Relaxed surfaces of YCa2Sr3Sn5AlO18 (P21)

Miller indices refer to the conventional cell with roughly a = 16.6 Å, b = 5.7 Å, c = 7.9 Å, beta = 90.1°. A slab's termination, or an adsorbate's site, needn't be the most stable one. Unless it was free, the lattice is the bulk crystal's, which may come from another functional.

A (001) slab (4 Al, 8 Ca, 72 O, 20 Sn, 12 Sr and 4 Y atoms), relaxed in r2SCAN with the first 46 atoms held:
120
Lattice="5.647 0 0 0 16.6805 0 0 0 29.7092" pbc="T T F"
Sn 2.819 1.403 11.979
Al 0.02 4.204 11.962
Sn 2.794 6.917 11.956
Sn 5.625 9.716 11.96
Sn 2.837 12.498 11.987
Sn 5.639 15.306 11.963
O 4.024 5.263 12.161
O 1.13 5.726 12.213
O 1.098 11.418 12.201
O 1.148 0.269 12.295
O 3.928 10.811 12.267
O 3.984 16.441 12.327
O 0.06 3.844 13.923
Sr 2.605 4.246 13.899
Sr 5.43 6.834 13.908
Sr 5.439 1.403 13.958
O 2.895 1.826 14.003
O 2.898 7.324 13.978
O 0.075 9.343 13.99
O 2.883 12.822 14.044
O 0.071 14.84 13.964
Sr 2.616 15.263 14.01
Sr 2.606 9.833 14.06
Sr 5.429 12.421 14.068
O 1.161 0.226 15.641
O 1.105 5.855 15.7
O 3.971 16.397 15.672
O 3.922 5.249 15.767
O 3.953 10.94 15.755
O 1.2 11.404 15.807
Sn 2.816 1.361 16.005
Sn 0.013 4.169 15.98
Sn 2.801 6.95 16.007
Sn 5.617 9.75 16.012
Al 2.843 12.463 16.006
Sn 5.643 15.263 15.988
O 4.463 2.532 16.44
O 1.701 3.062 16.435
O 4.457 8.094 16.409
O 1.647 8.605 16.391
O 4.434 13.588 16.369
O 1.623 14.02 16.357
Y 0.364 12.566 17.85
Ca 3.039 9.786 17.918
O 2.62 12.084 17.901
Ca 3.082 15.168 17.868
O 1.096 5.883 7.626
O 3.926 16.3 7.643
O 1.099 0.348 7.682
O 3.925 5.176 7.832
O 3.973 10.916 7.81
O 1.269 11.456 7.92
Sn 2.854 1.262 8.084
Sn 0.068 4.237 8.123
Sn 2.826 6.871 8.055
Sn 0.021 9.864 8.054
Sn 0.018 15.343 8.075
Al 2.943 12.345 8.242
O 4.378 8.162 8.385
O 1.545 8.507 8.386
O 4.403 2.591 8.485
O 1.661 2.996 8.484
O 4.361 13.627 8.452
O 1.53 14.034 8.452
Ca 3.037 9.722 9.87
Y 0.338 12.591 9.851
Ca 3.074 15.134 9.874
O 2.641 0.828 10.025
Ca 0.271 1.503 10.038
O 2.615 6.313 9.984
Ca 0.218 6.975 9.976
O 5.464 10.322 10.014
O 2.645 12.063 10.001
O 5.421 15.862 10.008
Y 3.188 4.077 10.088
O 5.467 4.621 10.084
O 4.459 8.065 11.544
O 1.621 8.555 11.519
O 4.514 13.615 11.522
O 1.63 14.128 11.509
O 4.447 2.654 11.58
O 1.611 3.073 11.576
O 2.636 6.336 17.931
O 2.613 0.863 17.973
Ca 0.259 1.476 18.033
Y 3.188 4.088 18.036
O 5.439 4.565 17.988
Ca 0.214 6.866 17.971
O 5.448 10.318 17.986
O 5.448 15.794 17.957
O 1.63 3.11 19.547
O 4.577 13.544 19.494
O 1.671 14.174 19.489
O 4.472 2.605 19.563
O 4.512 8.01 19.585
O 1.712 8.627 19.564
Sn 2.803 1.394 19.949
Al 0.003 4.232 19.881
Sn 2.791 6.885 19.896
Sn 2.832 12.495 19.92
Sn 5.623 15.312 19.944
O 3.97 5.206 20.02
O 1.068 5.789 20.036
Sn 5.627 9.706 19.951
O 1.066 11.455 20.111
O 1.072 0.33 20.244
O 3.898 10.78 20.238
O 3.902 16.365 20.225
Sr 2.567 4.187 21.722
Sr 5.426 1.67 21.788
O 0.062 4.032 21.765
Sr 5.432 6.786 21.768
Sr 2.619 9.53 21.844
Sr 5.423 12.521 21.846
O 2.872 7.079 21.935
O 2.919 12.86 21.925
O 0.1 14.905 21.939
Sr 2.566 15.281 21.885
O 2.89 1.742 21.965
O 0.118 9.369 21.959

A (100) slab (2 Al, 4 Ca, 36 O, 10 Sn, 6 Sr and 2 Y atoms), relaxed in r2SCAN:
60
Lattice="5.647 0 0 0 7.9411 0 0 0 31.6131" pbc="T T F"
O 3.809 6.007 7.892
O 3.77 1.944 7.966
O 0.388 0.006 8.248
Ca 2.71 7.906 8.649
Sr 2.722 4.019 8.726
Sn 5.473 1.876 8.888
Sn 5.456 6.08 8.922
O 0.16 3.965 8.961
O 1.596 1.652 9.98
O 1.54 6.267 10.063
O 4.62 1.545 10.697
O 4.456 6.379 10.665
O 2.96 4.042 11.225
Sn 2.846 1.992 11.621
Sr 5.528 4.059 11.602
Y 0.379 7.836 11.621
Al 2.872 5.986 11.678
O 2.592 7.893 12.024
O 1.136 2.241 12.743
O 1.229 5.769 12.73
O 3.96 5.739 13.211
O 3.92 2.239 13.34
O 5.475 0.012 13.806
Sr 2.62 4.04 14.31
Sn 5.628 1.963 14.424
Sn 5.624 5.988 14.389
Ca 3.046 7.919 14.356
O 0.082 3.981 14.813
O 1.651 6.383 15.532
O 1.634 1.547 15.573
O 4.457 6.404 16.04
O 4.474 1.568 16.082
O 2.906 3.97 16.8
Sn 2.801 1.963 17.224
Sn 2.805 5.988 17.189
Ca 0.223 0.032 17.257
Sr 5.443 3.911 17.303
O 2.652 7.939 17.807
O 1.097 5.712 18.273
O 1.136 2.212 18.402
O 4.052 2.182 18.883
O 3.96 5.71 18.87
O 5.415 0.057 19.589
Al 0.048 1.965 19.935
Y 3.203 0.115 19.992
Sr 2.705 3.892 20.011
Sn 0.023 5.959 19.992
O 0.137 3.909 20.388
O 1.632 1.572 20.948
O 1.796 6.406 20.917
O 4.364 1.684 21.55
O 4.419 6.299 21.633
Sn 2.632 1.871 22.691
O 2.983 3.986 22.652
Sn 2.65 6.074 22.725
Sr 5.545 3.932 22.887
Ca 5.533 0.045 22.964
O 3.212 0.003 23.365
O 0.946 6.007 23.648
O 0.986 1.944 23.722

A (001) slab (4 Al, 8 Ca, 72 O, 20 Sn, 12 Sr and 4 Y atoms), relaxed in r2SCAN:
120
Lattice="5.647 0 0 0 16.6805 0 0 0 31.3022" pbc="T T F"
O 2.711 1.953 7.547
O 2.583 6.198 7.696
O 5.424 4.307 7.85
Ca 0.334 2.062 7.892
Ca 0.247 6.548 7.997
Y 3.2 4.132 8.129
O 1.454 8.479 9.131
O 4.497 8.046 9.235
O 4.486 13.566 9.388
O 1.684 14.18 9.384
O 1.035 0.277 9.46
Sn 2.822 1.376 9.508
O 4.45 2.673 9.587
O 1.549 3.097 9.585
Sn 2.78 6.98 9.572
Sn 5.61 15.189 9.635
Sn 5.606 9.688 9.698
Sn 2.79 12.555 9.774
O 4.037 16.46 9.807
Al 0.009 4.192 9.854
O 4.059 5.32 9.944
O 4.025 10.911 9.901
O 1.236 11.268 9.936
O 1.133 5.704 9.98
Sr 5.491 1.359 11.532
O 2.804 1.598 11.624
Sr 5.418 6.853 11.649
O 2.88 7.38 11.631
O 0.085 14.97 11.65
Sr 2.664 15.312 11.63
O 0.033 3.836 11.716
Sr 2.649 4.153 11.657
O 0.046 9.354 11.695
Sr 2.629 9.86 11.728
Sr 5.461 12.46 11.727
O 2.871 12.833 11.794
O 1.115 0.262 13.368
O 1.106 5.865 13.418
O 3.955 10.953 13.443
O 3.947 16.359 13.392
O 3.933 5.281 13.472
O 1.194 11.418 13.496
Sn 2.814 1.338 13.68
Sn 0.017 4.172 13.712
Sn 2.794 6.968 13.68
Sn 5.616 9.771 13.717
Al 2.847 12.478 13.704
Sn 0.004 15.279 13.705
O 4.44 2.539 14.118
O 1.723 3.071 14.11
O 4.454 8.108 14.099
O 1.645 8.622 14.075
O 4.453 13.59 14.059
O 1.624 14.037 14.058
Y 0.355 12.573 15.544
O 2.617 0.853 15.645
O 2.628 6.33 15.632
Ca 3.037 9.783 15.618
O 2.623 12.099 15.584
Ca 3.082 15.187 15.58
Ca 0.259 1.484 15.722
O 5.446 4.573 15.718
Ca 0.214 6.888 15.684
O 5.452 10.341 15.67
O 5.441 15.818 15.657
Y 3.179 4.098 15.758
O 4.448 2.635 17.244
O 1.63 3.081 17.243
O 4.469 8.049 17.228
O 1.63 8.563 17.204
O 4.547 13.6 17.192
O 1.616 14.133 17.184
Sn 2.827 1.392 17.597
Al 0.024 4.193 17.599
Sn 2.793 6.9 17.585
Sn 5.618 9.703 17.622
Sn 2.84 12.499 17.591
Sn 5.637 15.333 17.622
O 4.018 5.253 17.806
O 1.109 11.39 17.83
O 1.124 0.312 17.91
O 1.131 5.718 17.859
O 3.929 10.807 17.884
O 3.938 16.409 17.934
O 0.047 3.838 19.509
Sr 2.638 4.211 19.576
Sr 5.453 6.811 19.574
O 2.87 7.317 19.608
Sr 5.472 12.519 19.645
O 2.857 12.835 19.587
Sr 5.487 1.359 19.672
O 2.909 1.701 19.653
O 0.056 9.291 19.671
Sr 2.595 9.818 19.653
O 5.628 15.073 19.678
Sr 2.667 15.312 19.77
O 3.956 10.967 21.322
O 4.06 5.403 21.366
O 1.202 5.76 21.402
O 1.236 11.351 21.358
Al 2.833 12.48 21.448
O 1.213 0.211 21.495
Sn 5.614 4.116 21.528
Sn 2.783 6.983 21.605
Sn 2.786 1.483 21.668
Sn 5.603 9.691 21.73
O 4.373 13.574 21.717
O 1.626 13.998 21.716
Sn 5.646 15.295 21.794
O 3.859 16.394 21.842
O 4.507 2.491 21.918
O 1.662 3.105 21.915
O 1.674 8.625 22.067
O 4.277 8.192 22.171
Y 0.376 12.539 23.173
Ca 3.071 10.123 23.305
Ca 3.157 14.609 23.41
O 2.601 12.364 23.452
O 5.406 10.473 23.606
O 5.535 14.718 23.755

A (310) slab (6 Al, 12 Ca, 108 O, 30 Sn, 18 Sr and 6 Y atoms), relaxed in r2SCAN with the first 60 atoms held:
180
Lattice="7.9411 0 0 0.0098 23.7747 0 0 0 25.9452" pbc="T T F"
Sr 3.893 6.863 11.681
Sr 3.954 10.862 11.732
Sr 4.061 22.693 11.662
Sr 3.9 3.035 11.818
O 1.593 8.392 11.815
Sr 4.007 14.852 11.761
Sr 4.067 18.866 11.798
O 5.755 20.956 11.817
O 1.55 0.497 11.879
O 6.383 0.463 11.863
O 5.76 5.221 11.889
O 6.43 8.337 11.888
O 2.323 13.052 11.883
O 5.669 13.09 11.903
O 1.526 16.341 11.882
O 6.355 16.431 11.95
O 2.267 21.065 11.893
O 2.154 5.139 11.952
Ca 0.095 10.464 11.993
Ca 7.919 22.416 11.997
Ca 0.042 2.695 12.09
Y 7.849 18.348 12.101
Y 0.112 6.552 12.194
Ca 7.866 14.586 12.155
O 0.024 20.306 13.293
O 5.693 2.778 13.442
O 0.06 4.606 13.434
O 7.942 12.449 13.354
O 2.201 18.633 13.437
O 2.292 10.692 13.492
O 5.638 10.712 13.531
O 5.806 18.568 13.517
O 2.206 2.852 13.553
O 3.999 8.354 13.608
O 3.97 0.471 13.655
O 4.043 16.374 13.688
Sn 6.012 20.605 13.833
Sn 1.948 0.832 13.872
Sn 6 0.801 13.852
Al 1.956 4.712 13.859
Sn 5.974 4.739 13.878
Sn 1.975 8.705 13.857
Sn 6 8.736 13.883
Sn 1.96 12.669 13.853
Sn 5.986 12.695 13.884
Sn 1.986 16.636 13.888
Al 6.005 16.654 13.915
Sn 1.961 20.625 13.864
O 7.901 17.078 14.027
O 3.918 4.935 14.143
O 1.605 6.674 14.113
O 0.019 9.232 14.111
O 7.937 1.367 14.18
O 6.435 6.74 14.204
O 3.962 12.939 14.239
O 6.368 14.732 14.229
O 3.991 20.817 14.197
O 1.578 22.609 14.233
O 6.411 22.593 14.198
O 1.531 14.658 14.283
Sr 4.023 2.939 7.811
Sr 4.012 15.264 7.817
Sr 4.087 18.892 7.833
O 5.617 1.112 7.86
O 2.336 1.215 7.874
O 6.38 4.536 7.916
O 1.61 4.684 7.923
Sr 3.827 7.276 7.93
O 5.839 9.199 7.871
Sr 3.879 10.727 7.927
O 1.555 12.336 7.945
O 2.391 17.122 7.884
O 5.677 17.119 7.891
O 1.484 20.499 7.94
Sr 3.995 23.037 7.917
O 2.061 9.114 7.955
O 6.529 12.405 7.974
O 6.32 20.497 8.065
Ca 0.054 2.863 8.196
Ca 0.049 6.573 8.27
Y 0.097 10.575 8.328
Ca 0.028 14.325 8.253
Ca 7.846 18.719 8.313
Y 7.809 22.167 8.356
O 0 0.514 9.279
O 0.01 16.459 9.338
O 5.635 6.8 9.45
O 2.286 14.707 9.417
O 0.06 8.56 9.505
O 5.684 14.733 9.486
O 2.202 22.64 9.498
O 2.234 6.897 9.61
O 5.773 22.575 9.565
O 3.97 4.453 9.723
O 4.003 12.347 9.662
O 4.041 20.354 9.723
Sn 1.962 16.714 9.835
Sn 1.939 0.882 9.856
Sn 6.007 0.863 9.859
Sn 5.989 4.817 9.879
Sn 1.966 4.865 9.91
Al 1.909 8.744 9.895
Sn 5.993 8.757 9.881
Sn 1.987 12.717 9.912
Sn 6.006 12.734 9.914
Sn 6.004 16.736 9.889
Sn 2.004 20.636 9.928
Al 5.951 20.649 9.971
O 3.91 9.005 10.063
O 3.974 1.06 10.249
O 6.441 2.835 10.23
O 1.514 2.863 10.213
O 7.936 5.409 10.243
O 1.588 10.672 10.187
O 0.033 13.269 10.247
O 7.888 21.058 10.172
O 6.461 10.745 10.265
O 3.973 16.927 10.263
O 1.497 18.68 10.322
O 6.371 18.757 10.28
Sr 3.885 2.841 15.723
O 1.607 4.4 15.748
Sr 4.061 18.695 15.672
O 5.78 1.192 15.839
O 6.377 4.313 15.849
Sr 3.951 6.798 15.785
Sr 4.007 10.828 15.818
O 1.583 12.368 15.835
O 5.761 16.914 15.763
O 1.601 20.221 15.833
O 6.361 20.229 15.818
O 2.127 1.082 15.863
O 2.349 8.953 15.858
O 5.605 8.953 15.856
O 6.356 12.46 15.861
Sr 4.049 14.789 15.861
O 2.254 17.032 15.852
Sr 3.938 22.723 15.894
Ca 7.913 18.423 16.018
Ca 0.068 6.539 16.059
Y 7.891 14.389 16.149
Y 0.065 2.556 16.202
Ca 0.042 22.517 16.158
Ca 7.92 10.649 16.278
O 0.025 16.401 17.432
O 0.029 0.668 17.502
O 2.11 6.666 17.52
O 5.859 6.703 17.519
O 5.969 14.559 17.502
O 2.009 14.658 17.484
O 2.075 22.636 17.544
O 5.851 22.556 17.533
Al 2.062 0.777 17.643
O 3.992 4.545 17.608
O 0.01 8.553 17.558
O 4.051 12.623 17.594
O 3.985 20.427 17.584
Al 5.977 12.599 17.651
Sn 5.939 16.6 17.745
Sn 5.882 0.797 17.821
Sn 1.969 4.626 17.754
Sn 6.001 4.702 17.818
Sn 2.058 8.684 17.832
Sn 5.907 8.761 17.827
Sn 2.019 12.627 17.821
Sn 2.034 16.697 17.811
Sn 6.018 20.525 17.795
Sn 1.95 20.593 17.801
O 3.887 0.891 17.925
O 1.708 2.636 17.905
O 6.12 10.771 17.906
O 7.908 12.875 17.912
O 6.356 2.742 18.133
O 0.028 5.04 18.08
O 1.752 10.659 18.081
O 3.991 16.629 18.146
O 6.288 18.551 18.075
O 1.655 18.618 18.198
O 7.941 20.983 18.152
O 3.981 8.761 18.365

A (210) slab (6 Al, 12 Ca, 108 O, 30 Sn, 18 Sr and 6 Y atoms), relaxed in r2SCAN with the first 74 atoms held:
180
Lattice="7.9411 0 0 0.0098 20.1443 0 0 0 29.5212" pbc="T T F"
Ca 7.866 16.495 11.917
O 2.323 14.938 11.952
O 5.669 14.98 11.964
Sr 3.954 12.761 12.235
O 6.401 4.604 12.345
O 2.191 0.571 12.378
Sn 1.951 2.608 12.405
Sn 6.002 2.583 12.378
O 1.568 4.626 12.376
O 5.797 0.524 12.469
Ca 0.095 12.422 12.568
O 3.981 2.862 12.693
O 1.593 10.356 12.801
O 6.43 10.316 12.884
Sr 3.893 8.83 12.971
O 4.043 18.551 13.068
Sn 1.986 18.847 13.212
Al 6.005 18.87 13.236
O 7.901 19.308 13.262
O 5.76 7.261 13.497
Y 0.112 8.626 13.535
O 7.942 14.636 13.513
O 2.154 7.194 13.575
Sr 3.9 5.104 13.858
O 6.368 17.047 13.922
O 2.292 12.941 13.994
O 5.638 12.968 14.028
Sn 1.96 14.95 13.958
Sn 5.986 14.982 13.984
O 1.531 16.985 13.989
Ca 0.042 4.824 14.192
O 3.962 15.29 14.284
O 1.55 2.628 14.417
O 6.383 2.591 14.408
Sr 4.051 1.037 14.515
O 3.999 10.671 14.567
Sn 1.975 11.065 14.742
Sn 6 11.1 14.761
Ca 7.909 0.832 14.898
O 0.019 11.631 14.888
O 5.755 19.509 15.009
O 0.06 6.962 15.133
O 2.267 19.631 15.062
O 1.605 9.123 15.393
Sr 4.067 17.456 15.401
O 5.693 5.172 15.501
Al 1.956 7.15 15.53
Sn 5.974 7.18 15.542
O 6.435 9.206 15.469
O 2.206 5.266 15.595
O 3.918 7.424 15.764
Y 7.849 17.008 15.8
O 1.526 14.997 15.98
O 6.355 15.098 16.028
O 3.97 2.951 16.163
Sr 4.007 13.513 16.154
Sn 1.948 3.348 16.306
Sn 6 3.314 16.292
O 7.937 3.933 16.502
O 2.323 11.772 16.628
O 5.669 11.814 16.64
Ca 7.866 13.329 16.593
O 0.024 19.162 16.583
Sr 3.954 9.595 16.911
O 6.401 1.438 17.021
O 1.568 1.46 17.052
O 2.201 17.55 17.054
O 5.806 17.502 17.145
Sn 1.961 19.587 17.08
Sn 6.012 19.561 17.054
Ca 0.095 9.256 17.244
O 3.991 19.841 17.369
O 1.593 7.19 17.477
O 6.43 7.15 17.56
O 0.504 7.069 7.377
O 2.176 3.771 7.63
Sn 1.821 5.762 7.788
O 3.655 6.334 7.929
Ca 0.033 15.375 8.08
O 1.519 13.484 8.252
O 6.547 13.493 8.284
O 4.271 1.79 8.405
Sr 3.958 12.023 8.401
Sn 1.906 2.022 8.542
O 7.755 2.245 8.565
O 7.948 17.811 8.601
O 5.846 10.451 8.782
Al 6.045 1.679 8.856
O 2.134 10.462 8.912
Sr 3.887 8.501 8.969
Y 0.119 11.778 8.957
O 1.696 0.073 9.239
O 2.2 16.179 9.17
O 5.772 16.177 9.224
Sn 1.931 18.146 9.262
Ca 7.787 7.79 9.441
Sn 6.047 18.129 9.36
O 6.326 20.138 9.403
Sr 4.226 4.443 9.462
O 3.98 18.446 9.477
O 1.44 5.737 9.789
O 6.383 5.772 9.768
O 4.003 13.859 9.964
Sn 1.982 14.24 10.059
Sn 6.017 14.245 10.064
Ca 7.838 4.092 10.294
O 0.032 14.872 10.321
O 5.786 2.607 10.361
O 2.301 2.684 10.37
O 0.076 10.062 10.481
Sr 3.978 0.512 10.656
O 5.62 8.329 10.761
O 2.29 8.408 10.847
Al 1.959 10.296 10.801
Sn 5.98 10.335 10.813
O 1.579 12.32 10.799
O 6.438 12.379 10.873
O 3.917 10.625 11.062
Y 7.868 0.047 11.168
O 1.495 18.235 11.257
Sr 4.011 16.633 11.377
O 6.375 18.235 11.372
O 3.948 6.03 11.514
Sn 1.96 6.525 11.599
Sn 5.97 6.477 11.582
O 0.021 2.152 11.938
O 7.939 7.123 11.854
Sr 3.918 5.714 17.583
O 4.058 15.383 17.754
Sn 1.992 15.686 17.872
Al 5.988 15.687 17.891
O 7.883 16.133 17.944
O 5.629 3.939 18.199
O 2.247 4.003 18.202
Y 0.114 5.577 18.22
O 7.942 11.462 18.236
Sr 4.008 1.925 18.508
Sn 1.989 11.783 18.648
O 1.558 13.817 18.623
O 6.383 13.893 18.57
O 2.302 9.783 18.723
O 5.622 9.815 18.735
Sn 5.947 11.83 18.656
Ca 0.001 1.734 18.835
O 3.964 12.183 19.085
Sr 3.99 17.96 19.148
O 6.442 19.591 19.085
O 4.002 7.49 19.213
O 1.672 19.546 19.169
Sn 1.993 7.884 19.474
Sn 5.984 7.942 19.499
O 0.021 8.394 19.486
O 5.702 16.346 19.669
O 2.221 16.408 19.728
Ca 0.174 17.534 19.715
O 0.045 3.832 19.8
Al 2.111 4.088 19.975
O 1.742 5.876 20.013
O 6.329 5.984 20.137
O 2.188 2.25 20.218
Sn 5.945 4.026 20.171
Sr 3.804 14.457 20.197
Y 7.902 13.663 20.276
O 5.864 1.967 20.364
O 3.944 4.346 20.583
O 6.453 11.97 20.649
O 1.508 11.974 20.655
Sn 2.065 0.408 20.863
Ca 0.011 10.186 20.911
Sr 3.975 10.326 20.88
Sn 6.113 0.022 20.961
O 3.986 19.929 20.986
O 2.333 8.559 21.333
O 0.155 0.512 21.375
O 5.633 8.606 21.357
O 7.778 15.52 21.415
Sr 3.959 6.699 21.583
Sn 6.04 16.368 21.663
O 6.499 18.325 21.688
O 4.566 15.382 22.308
